Relaxed surfaces of SnAg4 (P21/m)

Miller indices refer to the conventional cell with roughly a = 5.1 Å, b = 4.8 Å, c = 7.8 Å, beta = 109.1°. A slab's termination, or an adsorbate's site, needn't be the most stable one. Unless it was free, the lattice is the bulk crystal's, which may come from another functional.

A (010) slab (24 Ag and 6 Sn atoms), relaxed in r2SCAN+rVV10:
30
Lattice="5.1069 0 0 -2.5654 7.4257 0 0 0 26.3365" pbc="T T F"
Sn 0.858 1.517 7.019
Ag 3.407 0.027 7.181
Ag 3.398 3.004 7.213
Ag 0.841 4.446 7.226
Ag -1.672 5.94 7.201
Ag 1.722 0.063 9.555
Ag 4.271 1.529 9.559
Ag 1.686 2.931 9.583
Ag -0.872 4.45 9.594
Sn 1.696 5.931 9.573
Ag -1.658 5.896 11.948
Ag 3.37 0.017 11.952
Sn 0.831 1.494 12.022
Ag 3.409 2.984 11.97
Ag 0.86 4.45 11.96
Sn 1.71 5.932 14.314
Ag 4.2 1.529 14.388
Ag 1.681 2.975 14.377
Ag -0.868 4.442 14.366
Ag -0.828 7.409 14.384
Ag 3.414 2.976 16.743
Sn 0.846 1.495 16.763
Ag 0.856 4.494 16.754
Ag -1.729 5.897 16.778
Ag 0.819 7.362 16.782
Ag 4.213 1.485 19.136
Ag 1.7 2.98 19.11
Ag -0.856 4.422 19.124
Ag -0.866 7.399 19.155
Sn 1.683 5.909 19.317

A (11-3) slab (40 Ag and 10 Sn atoms), relaxed in r2SCAN+rVV10:
50
Lattice="6.9912 0 0 2.3261 11.4466 0 0 0 23.8625" pbc="T T F"
Sn 3.531 4.805 7.109
Ag 1.699 2.451 7.283
Ag 5.374 7.028 7.319
Ag 6.831 0.176 7.385
Sn 3.937 0.579 7.438
Ag 7.298 9.362 7.378
Ag 5.767 2.889 7.581
Ag 7.683 5.122 7.61
Ag 2.586 7.49 7.654
Ag 4.398 9.728 7.652
Ag 5.372 5.041 9.441
Sn 7.311 7.367 9.414
Ag 1.756 0.525 9.453
Ag 3.582 2.797 9.511
Ag 2.18 9.709 9.504
Ag 5.74 0.936 9.9
Sn 7.619 3.206 9.894
Ag 2.582 5.495 9.894
Ag 4.398 7.825 9.882
Ag 6.269 10.137 9.936
Ag 3.547 0.917 11.73
Ag 7.282 5.451 11.734
Ag 2.113 7.723 11.724
Sn 3.99 10.058 11.734
Ag 5.406 3.184 11.78
Ag 0.668 1.295 12.083
Ag 2.527 3.562 12.132
Sn 4.41 5.867 12.129
Ag 6.287 8.202 12.139
Ag 8.109 10.474 12.129
Ag 2.131 5.788 13.927
Sn 5.446 1.273 13.968
Ag 7.326 3.543 13.962
Ag 4.002 8.1 13.98
Ag 5.818 10.43 13.968
Ag 2.492 1.682 14.352
Ag 4.318 3.954 14.409
Ag 6.22 6.217 14.359
Sn 8.08 8.559 14.448
Ag 3.028 10.884 14.422
Ag 4.002 6.197 16.21
Ag 5.815 8.435 16.208
Ag 7.299 1.59 16.281
Ag 7.708 10.804 16.252
Sn 2.137 3.9 16.424
Ag 6.235 4.303 16.478
Ag 8.094 6.564 16.484
Ag 3.026 8.897 16.544
Ag 4.375 2.028 16.579
Sn 4.869 11.121 16.753

A (112) slab (40 Ag and 10 Sn atoms), relaxed in r2SCAN+rVV10:
50
Lattice="6.9912 0 0 -2.3436 11.459 0 0 0 23.8474" pbc="T T F"
Sn 2.542 7.885 7.144
Ag 1.209 0.947 7.281
Sn 3.411 2.782 7.33
Ag 6.31 3.199 7.326
Ag 4.405 5.583 7.327
Ag 0.677 10.135 7.318
Ag 5.305 0.519 7.595
Ag -0.285 7.452 7.643
Ag 4.812 9.671 7.567
Ag 1.62 5.12 7.652
Ag 3.116 0.61 9.458
Ag 1.225 2.909 9.461
Sn -0.656 5.209 9.454
Ag 4.44 7.486 9.476
Ag 2.591 9.741 9.454
Sn 0.169 0.142 9.83
Ag 5.301 2.456 9.914
Ag 3.444 4.726 9.915
Ag 1.627 7.034 9.864
Ag -0.304 9.324 9.863
Ag 4.917 0.208 11.733
Ag 1.188 4.831 11.741
Ag -0.671 7.089 11.697
Ag 4.481 9.339 11.726
Sn 3.057 2.518 11.765
Ag 0.167 2.12 12.122
Ag 3.46 6.628 12.107
Sn 1.59 8.941 12.083
Ag -0.269 11.251 12.114
Ag 5.319 4.37 12.15
Ag 1.204 6.733 13.933
Ag -0.653 9.003 13.934
Ag 4.951 2.135 13.984
Ag 3.02 4.425 13.984
Sn 4.479 11.317 14.017
Ag 2.056 1.718 14.393
Ag 0.207 3.973 14.372
Sn 5.303 6.25 14.393
Ag 3.422 8.55 14.386
Ag 1.531 10.849 14.39
Ag 4.932 4.007 16.205
Ag 3.028 6.339 16.196
Ag -0.165 1.788 16.28
Ag -0.657 10.94 16.253
Ag 3.97 1.324 16.53
Ag 0.243 5.876 16.521
Ag -1.663 8.26 16.521
Sn 1.237 8.677 16.517
Ag 3.438 10.512 16.567
Sn 2.105 3.574 16.704

A (21-1) slab (40 Ag and 10 Sn atoms), relaxed in r2SCAN+rVV10:
50
Lattice="9.1934 0 0 -2.8089 8.7468 0 0 0 23.8582" pbc="T T F"
Sn 0.879 3.809 7.169
Ag 3.271 2.054 7.256
Ag -1.525 5.517 7.34
Ag 5.665 0.376 7.368
Ag 5.332 7.315 7.384
Sn -1.22 8.459 7.389
Ag 8.336 1.461 7.641
Ag 3.576 4.914 7.622
Ag 5.968 3.177 7.652
Ag 1.088 6.647 7.693
Sn 3.3 7.161 9.431
Ag 3.689 0.171 9.486
Ag 1.36 1.919 9.506
Ag -1.006 3.676 9.468
Ag 5.794 5.408 9.456
Ag 6.477 1.293 9.923
Sn 4.053 3.04 9.89
Ag 1.593 4.784 9.926
Ag -0.754 6.588 9.906
Ag 6.116 8.354 9.899
Ag 1.903 0.084 11.747
Ag 6.279 3.558 11.712
Ag 3.85 5.312 11.7
Ag 1.447 7.078 11.726
Sn -0.54 1.862 11.756
Ag 4.567 1.189 12.132
Ag -0.264 4.708 12.146
Sn 6.554 6.405 12.102
Ag 4.111 8.183 12.111
Ag 2.164 2.954 12.158
Ag 4.421 3.482 13.933
Ag -0.463 6.973 13.935
Ag 6.768 1.678 13.953
Sn 1.961 5.227 13.968
Ag 6.283 8.659 13.959
Sn 2.714 1.105 14.427
Ag 0.22 2.858 14.402
Ag 7.02 4.59 14.39
Ag 4.654 6.348 14.352
Ag 2.325 8.096 14.372
Ag 4.926 1.619 16.166
Ag 2.438 3.353 16.236
Ag 0.046 5.09 16.206
Ag 6.871 6.806 16.217
Ag 0.682 0.951 16.475
Ag 7.539 2.75 16.518
Ag 0.349 7.89 16.49
Sn 4.425 8.554 16.469
Ag 2.743 6.212 16.602
Sn 5.136 4.457 16.69

A (10-3) slab (32 Ag and 8 Sn atoms), relaxed in r2SCAN+rVV10:
40
Lattice="4.7746 0 0 0 14.7593 0 0 0 23.0825" pbc="T T F"
Sn 3.581 7.439 7.297
Ag 3.581 1.554 7.434
Ag 3.581 10.376 7.407
Ag 3.581 13.267 7.421
Ag 3.581 4.529 7.453
Sn 1.194 0.006 7.856
Ag 1.194 3.029 8.047
Ag 1.194 8.879 8.082
Ag 1.194 11.837 8.074
Ag 1.194 5.981 8.155
Ag 3.581 11.837 9.848
Ag 3.581 0.038 9.899
Sn 3.581 3.036 9.91
Ag 3.581 6.018 9.914
Ag 3.581 8.879 9.877
Ag 1.194 1.48 10.623
Ag 1.194 13.391 10.606
Ag 1.194 4.462 10.661
Ag 1.194 7.433 10.651
Sn 1.194 10.378 10.685
Ag 3.581 1.537 12.431
Ag 3.581 4.508 12.421
Sn 3.581 13.352 12.398
Ag 3.581 7.49 12.459
Ag 3.581 10.339 12.476
Ag 1.194 0.091 13.206
Ag 1.194 2.953 13.169
Sn 1.194 5.934 13.173
Ag 1.194 8.932 13.183
Ag 1.194 11.892 13.234
Ag 3.581 2.989 14.927
Ag 3.581 0.091 15
Ag 3.581 5.941 15.035
Ag 3.581 11.893 15.008
Sn 3.581 8.964 15.226
Ag 1.194 4.442 15.63
Ag 1.194 7.416 15.648
Ag 1.194 10.463 15.661
Ag 1.194 13.353 15.676
Sn 1.194 1.531 15.786

A (102) slab (32 Ag and 8 Sn atoms), relaxed in r2SCAN+rVV10:
40
Lattice="4.7746 0 0 0 14.78 0 0 0 22.9941" pbc="T T F"
Sn 3.581 10.394 7.175
Ag 3.581 1.511 7.37
Ag 3.581 4.426 7.417
Ag 3.581 7.443 7.412
Ag 3.581 13.297 7.354
Sn 1.194 5.932 7.862
Ag 1.194 0.015 8.008
Ag 1.194 2.956 8.005
Ag 1.194 8.904 7.991
Ag 1.194 11.859 8.034
Ag 3.581 2.967 9.815
Ag 3.581 8.885 9.846
Sn 3.581 14.745 9.796
Ag 3.581 5.971 9.867
Ag 3.581 11.791 9.886
Ag 1.194 4.479 10.495
Ag 1.194 1.538 10.588
Ag 1.194 7.367 10.594
Sn 1.194 10.318 10.635
Ag 1.194 13.274 10.653
Ag 3.581 1.506 12.341
Sn 3.581 4.462 12.359
Ag 3.581 7.413 12.4
Ag 3.581 13.242 12.406
Ag 3.581 10.301 12.499
Ag 1.194 2.989 13.108
Ag 1.194 5.895 13.148
Ag 1.194 8.809 13.127
Sn 1.194 0.035 13.198
Ag 1.194 11.813 13.179
Ag 3.581 2.921 14.96
Ag 3.581 5.876 15.003
Ag 3.581 11.824 14.989
Ag 3.581 14.765 14.986
Sn 3.581 8.848 15.132
Ag 1.194 1.483 15.64
Ag 1.194 7.337 15.582
Ag 1.194 10.354 15.577
Ag 1.194 13.269 15.624
Sn 1.194 4.386 15.819

A (20-1) slab (40 Ag and 10 Sn atoms), relaxed in r2SCAN+rVV10:
50
Lattice="4.7746 0 0 0 14.8514 0 0 0 25.5123" pbc="T T F"
Ag 1.194 0.027 7.339
Sn 1.194 6.006 7.263
Ag 1.194 11.851 7.347
Ag 1.194 3.059 7.441
Ag 1.194 8.972 7.37
Sn 3.581 1.553 7.833
Ag 3.581 13.372 7.927
Ag 3.581 4.534 8.039
Ag 3.581 10.428 8.012
Ag 3.581 7.461 8.052
Ag 1.194 7.446 9.817
Ag 1.194 10.402 9.837
Sn 1.194 13.363 9.772
Ag 1.194 1.556 9.877
Ag 1.194 4.52 9.861
Ag 3.581 0.057 10.534
Ag 3.581 2.989 10.538
Ag 3.581 5.944 10.577
Ag 3.581 11.926 10.604
Sn 3.581 8.972 10.669
Ag 1.194 0.007 12.311
Ag 1.194 11.859 12.342
Ag 1.194 2.991 12.377
Sn 1.194 5.925 12.399
Ag 1.194 8.924 12.414
Sn 3.581 1.513 13.114
Ag 3.581 4.447 13.135
Ag 3.581 13.365 13.098
Ag 3.581 7.431 13.201
Ag 3.581 10.43 13.17
Sn 1.194 13.317 14.844
Ag 1.194 1.494 14.936
Ag 1.194 10.363 14.909
Ag 1.194 4.449 14.974
Ag 1.194 7.381 14.978
Ag 3.581 5.882 15.635
Ag 3.581 2.918 15.651
Sn 3.581 8.926 15.741
Ag 3.581 11.888 15.675
Ag 3.581 14.843 15.695
Ag 1.194 2.904 17.473
Ag 1.194 11.861 17.501
Ag 1.194 14.828 17.46
Ag 1.194 8.917 17.585
Sn 1.194 5.885 17.679
Ag 3.581 4.379 18.071
Ag 3.581 13.317 18.142
Sn 3.581 1.432 18.249
Ag 3.581 7.411 18.173
Ag 3.581 10.439 18.166

A (111) slab (32 Ag and 8 Sn atoms), relaxed in r2SCAN+rVV10:
40
Lattice="6.9912 0 0 1.3868 9.0882 0 0 0 25.6702" pbc="T T F"
Ag 4.439 6.502 7.442
Sn 6.341 4.355 7.678
Ag 1.632 6.074 7.785
Ag 3.495 4.004 8.298
Ag 1.205 2.242 8.43
Ag 5.396 1.874 8.848
Ag 4.5 9.01 8.92
Sn 1.6 8.671 9.055
Ag 6.41 6.831 9.425
Ag 3.442 6.505 10.001
Ag 1.204 4.583 10.132
Ag 5.379 4.31 10.524
Sn 3.132 2.353 10.592
Ag 4.996 0.128 11.105
Ag 7.177 2.079 11.162
Ag 3.406 8.937 11.642
Ag 1.249 7.018 11.747
Sn 5.33 6.729 12.18
Ag 3.082 4.794 12.298
Ag 4.928 2.577 12.848
Ag 7.181 4.5 12.823
Ag 2.035 2.283 13.372
Sn 6.778 0.348 13.49
Ag 3.868 0.059 13.923
Ag 3.098 7.229 14.028
Ag 4.931 4.998 14.508
Ag 7.112 6.95 14.565
Ag 6.73 2.767 15.146
Sn 1.986 4.725 15.078
Ag 3.913 2.495 15.538
Ag 1.675 0.572 15.669
Ag 5.698 0.247 16.245
Sn 4.904 7.495 16.616
Ag 6.712 5.203 16.822
Ag 2.004 7.155 16.75
Ag 3.913 4.836 17.241
Ag 1.622 3.074 17.372
Ag 3.485 1.004 17.885
Sn 5.767 2.723 17.992
Ag 0.678 0.575 18.228

A (021) slab (40 Ag and 10 Sn atoms), relaxed in r2SCAN+rVV10:
50
Lattice="5.1069 0 0 -0.0239 15.6 0 0 0 25.7675" pbc="T T F"
Ag 3.439 1.4 7.434
Sn 0.891 2.746 7.636
Ag 1.599 10.563 7.887
Ag 3.439 4.082 8.204
Ag 4.195 11.847 8.217
Ag 1.628 13.264 8.594
Ag 0.872 5.387 8.654
Sn 4.172 14.611 8.855
Ag 3.463 6.743 9.024
Ag 0.884 8.163 9.348
Ag 1.636 0.452 9.376
Sn 3.488 9.51 9.716
Ag 4.283 1.876 10.036
Ag 1.721 3.197 10.458
Ag 0.798 11.071 10.453
Ag 4.274 4.605 10.941
Ag 3.319 12.466 10.854
Sn 1.752 6.051 11.331
Ag 0.783 13.885 11.269
Ag 4.315 7.447 11.737
Ag 3.321 15.245 11.673
Ag 1.662 8.922 12.125
Sn 0.864 1.072 12.243
Ag 4.164 10.241 12.557
Ag 3.444 2.45 12.702
Ag 1.639 11.688 13.065
Ag 0.919 3.898 13.21
Sn 4.219 13.067 13.525
Ag 3.421 5.217 13.642
Ag 0.768 6.692 14.03
Ag 1.738 14.493 14.095
Sn 3.331 8.088 14.437
Ag 4.3 0.253 14.498
Ag 0.809 9.534 14.827
Ag 1.764 1.673 14.914
Ag 4.285 3.067 15.314
Ag 3.362 10.942 15.309
Ag 0.8 12.263 15.732
Sn 1.595 4.628 16.051
Ag 4.198 5.975 16.42
Ag 3.447 13.687 16.392
Ag 1.62 7.395 16.743
Sn 0.887 15.128 16.912
Ag 4.21 8.752 17.114
Ag 3.455 0.875 17.173
Ag 0.888 2.292 17.55
Ag 1.644 10.057 17.563
Ag 3.484 3.575 17.881
Sn 4.192 11.393 18.132
Ag 1.644 12.739 18.334

A (012) slab (32 Ag and 8 Sn atoms), relaxed in r2SCAN+rVV10:
40
Lattice="5.1069 0 0 -2.5654 12.0966 0 0 0 25.8048" pbc="T T F"
Ag 0.901 0.054 7.43
Ag -0.929 9.435 7.751
Sn 4.171 3.769 7.958
Ag 3.513 6.595 7.954
Ag 3.419 1.039 8.374
Ag 1.639 10.355 8.637
Sn 0.962 7.528 8.789
Ag 1.678 4.738 9.119
Ag 0.886 2.025 9.433
Ag -0.838 11.268 9.914
Ag -1.713 8.426 10.234
Ag -0.841 5.614 10.472
Ag 3.374 2.868 10.66
Sn 4.284 0.044 11.017
Ag 0.832 9.314 11.246
Ag 1.687 6.539 11.55
Sn 0.843 3.752 11.879
Ag 1.755 0.997 12.179
Ag -1.698 10.216 12.466
Ag -0.848 7.418 12.748
Ag 3.389 4.678 13.057
Ag 4.24 1.881 13.339
Ag 0.787 11.099 13.626
Sn 1.699 8.344 13.926
Ag 0.854 5.558 14.255
Ag 1.71 2.782 14.559
Sn -1.743 12.053 14.788
Ag -0.832 9.229 15.145
Ag 3.382 6.483 15.333
Ag 4.254 3.671 15.57
Ag 3.38 0.829 15.891
Ag 1.656 10.072 16.372
Ag 0.864 7.358 16.685
Sn 1.579 4.568 17.016
Ag 0.902 1.741 17.167
Ag -0.878 11.058 17.431
Sn -1.63 8.328 17.846
Ag -0.972 5.502 17.851
Ag 3.47 2.662 18.054
Ag 1.64 12.042 18.374

A (113) slab (48 Ag and 12 Sn atoms), relaxed in r2SCAN+rVV10:
60
Lattice="6.9912 0 0 0.9172 14.2952 0 0 0 24.941" pbc="T T F"
Sn 6.231 5.742 7.276
Ag 5.366 2.973 7.511
Ag 3.442 5.146 7.723
Ag 4.358 7.853 7.761
Ag 1.529 7.308 7.946
Ag 2.544 10.078 8.059
Ag 6.676 9.564 8.296
Sn 4.799 11.819 8.36
Ag 7.651 12.271 8.438
Ag 4.876 0.324 8.703
Sn 2.939 2.498 8.906
Ag 2.983 14.011 9.019
Ag 1.129 4.75 9.322
Ag 0.184 1.993 9.387
Ag 6.295 7.085 9.834
Ag 5.347 4.343 9.861
Ag 3.415 6.579 10.14
Ag 4.487 9.395 10.145
Sn 1.558 8.826 10.451
Ag 2.575 11.634 10.518
Ag 6.706 11.102 10.911
Sn 7.683 13.874 10.875
Ag 4.893 1.823 11.236
Ag 4.835 13.345 11.187
Ag 2.081 1.282 11.533
Ag 3.024 4.004 11.487
Ag 7.199 3.512 11.891
Ag 1.206 6.253 11.916
Sn 5.321 5.798 12.28
Ag 6.294 8.587 12.332
Ag 3.471 8.082 12.609
Sn 4.443 10.872 12.661
Ag 1.568 10.417 13.025
Ag 2.566 13.158 13.05
Ag 6.767 1.092 13.408
Ag 6.74 12.665 13.454
Ag 3.955 0.551 13.705
Ag 4.93 3.325 13.754
Ag 3.059 5.568 14.03
Sn 2.082 2.796 14.066
Ag 7.189 5.035 14.423
Sn 1.216 7.843 14.49
Ag 5.278 7.274 14.796
Ag 6.35 10.09 14.801
Ag 3.47 9.584 15.107
Ag 4.418 12.326 15.08
Ag 1.672 0.381 15.554
Ag 1.644 11.919 15.619
Ag 6.782 2.658 15.922
Sn 6.826 14.171 16.035
Ag 3.971 2.05 16.238
Ag 2.114 4.399 16.503
Sn 4.966 4.851 16.581
Ag 3.089 7.105 16.645
Ag 7.221 6.591 16.882
Ag 1.245 9.361 16.995
Ag 5.407 8.816 17.18
Ag 6.323 11.523 17.218
Ag 4.399 13.696 17.43
Sn 3.534 10.927 17.665

A (10-1) slab (24 Ag and 6 Sn atoms), relaxed in r2SCAN+rVV10:
30
Lattice="4.7746 0 0 0 7.8485 0 0 0 28.2714" pbc="T T F"
Sn 1.194 6.131 7.333
Ag 3.581 4.565 7.676
Ag 1.194 1.081 8.309
Ag 3.581 7.321 8.49
Ag 1.194 3.851 9.089
Ag 3.581 2.269 9.394
Ag 1.194 6.734 10.165
Ag 3.581 5.057 10.421
Ag 1.194 1.726 11.104
Sn 3.581 0.097 11.405
Sn 1.194 4.465 12.049
Ag 3.581 2.86 12.37
Ag 1.194 7.343 13.048
Ag 3.581 5.658 13.333
Ag 1.194 2.252 13.998
Ag 3.581 0.636 14.274
Ag 1.194 5.078 14.938
Ag 3.581 3.393 15.224
Ag 1.194 0.028 15.901
Sn 3.581 6.271 16.222
Sn 1.194 2.791 16.866
Ag 3.581 1.161 17.168
Ag 1.194 5.679 17.85
Ag 3.581 4.002 18.107
Ag 1.194 0.618 18.878
Ag 3.581 6.885 19.183
Ag 1.194 3.415 19.781
Ag 3.581 1.806 19.962
Ag 1.194 6.171 20.595
Sn 3.581 4.605 20.938

A (001) slab (32 Ag and 8 Sn atoms), relaxed in r2SCAN+rVV10:
40
Lattice="4.7746 0 0 0 10.2138 0 0 0 29.2636" pbc="T T F"
Ag 3.581 6.91 7.468
Ag 1.194 8.47 7.511
Sn 1.194 5.852 8.564
Sn 1.194 0.867 8.672
Ag 3.581 4.26 8.825
Ag 3.581 9.402 8.819
Ag 3.581 1.697 10.118
Ag 1.194 3.361 10.113
Ag 3.581 6.816 10.263
Ag 1.194 8.479 10.324
Ag 1.194 0.823 11.633
Ag 1.194 5.908 11.57
Ag 3.581 4.203 11.663
Ag 3.581 9.379 11.713
Sn 3.581 1.698 13.131
Ag 1.194 3.41 13.065
Sn 3.581 6.788 13.098
Ag 1.194 8.508 13.195
Ag 1.194 0.834 14.614
Ag 1.194 5.889 14.572
Ag 3.581 4.249 14.65
Ag 3.581 9.408 14.692
Sn 1.194 3.385 16.133
Ag 3.581 6.789 16.068
Ag 3.581 1.673 16.199
Sn 1.194 8.508 16.165
Ag 1.194 0.88 17.601
Ag 3.581 4.26 17.631
Ag 1.194 5.918 17.551
Ag 3.581 9.389 17.693
Ag 3.581 6.818 18.94
Ag 1.194 8.48 19.001
Ag 1.194 3.386 19.146
Ag 3.581 1.722 19.151
Ag 1.194 0.823 20.439
Ag 1.194 5.894 20.445
Sn 3.581 4.216 20.591
Sn 3.581 9.445 20.699
Ag 3.581 6.826 21.753
Ag 1.194 8.387 21.796

A (12-1) slab (40 Ag and 10 Sn atoms), relaxed in r2SCAN+rVV10:
50
Lattice="7.8485 0 0 -3.3074 10.7787 0 0 0 25.3779" pbc="T T F"
Sn 2.768 10.33 7.289
Ag 0.051 9.451 7.809
Ag 4.977 3.473 8.137
Ag 5.03 8.685 8.16
Ag 2.213 2.794 8.525
Ag 2.232 7.826 8.542
Ag 7.226 1.847 8.727
Ag -0.597 6.969 8.895
Sn 4.43 6.046 9.12
Ag 4.467 0.963 9.169
Sn 1.617 0.195 9.429
Ag 1.675 5.289 9.693
Ag -1.042 4.397 10.094
Ag 3.373 10.057 10.155
Ag 0.634 9.2 10.578
Ag 3.868 3.564 10.711
Ag 1.046 2.752 11.048
Ag -2.161 8.423 10.973
Ag 2.9 7.48 11.352
Sn 6.072 1.861 11.526
Sn 0.04 6.617 11.737
Ag 3.299 0.955 11.829
Ag 5.05 5.764 12.08
Ag 0.582 0.142 12.288
Ag 2.272 4.952 12.593
Ag 2.269 10.057 12.785
Ag -0.582 4.088 13.09
Ag -0.509 9.245 13.298
Ag 4.549 3.275 13.548
Sn 4.501 8.392 13.641
Sn 1.776 2.369 13.852
Ag 1.641 7.529 14.026
Ag 6.802 1.478 14.33
Ag -1.146 6.586 14.405
Ag 3.981 0.666 14.667
Ag 3.907 5.809 14.8
Ag 1.168 4.951 15.223
Ag -2.265 10.611 15.284
Ag 2.866 9.719 15.685
Sn 6.231 4.035 15.949
Ag 3.382 3.267 16.209
Sn 0.111 8.963 16.258
Ag 5.138 8.04 16.483
Ag 0.622 2.383 16.651
Ag 2.309 7.183 16.836
Ag 5.635 1.436 16.853
Ag 2.871 0.757 17.24
Ag -0.489 6.324 17.218
Ag 4.49 5.557 17.569
Sn 1.774 4.679 18.089

A (023) slab (48 Ag and 12 Sn atoms), relaxed in r2SCAN+rVV10:
60
Lattice="5.1069 0 0 -0.0239 20.6333 0 0 0 26.0249" pbc="T T F"
Ag 1.7 17.046 7.547
Ag 1.053 14.283 8.023
Ag 4.264 18.142 8.294
Ag 3.387 8.007 8.543
Sn 1.689 11.534 8.575
Sn 3.627 15.315 8.647
Ag 4.207 5.401 9.142
Ag 1.684 19.285 9.201
Ag 0.82 9.001 9.36
Ag 4.283 12.665 9.515
Ag 3.459 2.638 9.654
Sn 4.214 20.465 9.938
Ag 1.663 6.34 10.014
Ag 0.797 16.517 10.061
Sn 0.915 3.599 10.408
Ag 3.433 10.097 10.393
Ag 1.703 13.808 10.689
Ag 3.322 17.576 10.904
Ag 1.686 0.884 11.049
Ag 4.274 7.414 11.142
Ag 0.8 11.118 11.421
Ag 4.199 14.876 11.589
Ag 3.407 4.686 11.731
Ag 0.776 18.763 11.852
Sn 1.691 8.427 12.14
Ag 4.262 1.919 12.267
Sn 3.368 12.207 12.398
Ag 1.68 15.969 12.65
Ag 3.321 19.811 12.74
Ag 0.857 5.673 12.764
Ag 1.685 2.986 13.261
Ag 4.303 9.482 13.284
Ag 0.838 13.323 13.375
Sn 4.256 17.085 13.627
Ag 3.386 6.74 13.758
Sn 0.85 0.232 13.885
Ag 1.742 10.53 14.173
Ag 4.241 3.973 14.293
Ag 3.426 14.417 14.436
Ag 1.717 18.174 14.604
Ag 3.374 1.245 14.883
Ag 0.856 7.776 14.976
Ag 4.302 11.717 15.121
Ag 0.814 15.484 15.336
Sn 1.626 5.061 15.617
Ag 4.192 19.196 15.632
Ag 0.878 2.319 16.011
Ag 1.721 12.776 15.964
Sn 3.41 8.828 16.087
Ag 4.189 6.021 16.371
Ag 3.341 16.628 16.51
Ag 1.698 20.292 16.665
Ag 0.833 10.008 16.824
Ag 3.442 3.259 16.883
Sn 3.998 13.978 17.378
Sn 0.829 17.759 17.45
Ag 4.261 0.653 17.482
Ag 3.36 11.151 17.731
Ag 1.465 15.009 18.002
Ag 0.818 12.247 18.478

A (11-1) slab (32 Ag and 8 Sn atoms), relaxed in r2SCAN+rVV10:
40
Lattice="6.9912 0 0 1.8565 7.6258 0 0 0 27.7943" pbc="T T F"
Ag 1.172 4.808 7.444
Sn 5.348 4.995 7.69
Ag 1.141 2.008 8.043
Ag 5.379 2.177 8.49
Ag 3.049 6.705 8.506
Ag 7.197 6.918 9.032
Ag 3.156 3.835 9.158
Sn 3.109 0.914 9.719
Ag 7.151 3.964 9.876
Ag 7.14 1.013 10.457
Ag 4.97 5.658 10.579
Sn 2.076 5.726 11.168
Ag 4.918 2.838 11.283
Ag 2.075 2.862 11.752
Ag 6.771 7.546 11.896
Ag 2.096 0.045 12.455
Ag 6.816 4.682 12.637
Ag 3.904 4.777 13.186
Sn 6.809 1.802 13.258
Ag 3.886 1.911 13.813
Ag 1.701 6.509 13.981
Sn 5.769 6.618 14.536
Ag 1.683 3.643 14.608
Ag 5.762 3.738 15.158
Ag 1.634 0.749 15.339
Ag 5.807 0.874 15.898
Ag 3.512 5.557 16.043
Ag 7.66 5.582 16.511
Sn 3.511 2.693 16.626
Ag 7.608 2.762 17.215
Ag 5.438 7.407 17.337
Ag 5.427 4.455 17.918
Sn 2.477 7.506 18.075
Ag 2.431 4.585 18.637
Ag 5.381 1.502 18.762
Ag 2.538 1.715 19.288
Ag 7.199 6.242 19.305
Ag 4.446 6.412 19.752
Sn 7.23 3.424 20.104
Ag 4.415 3.612 20.35
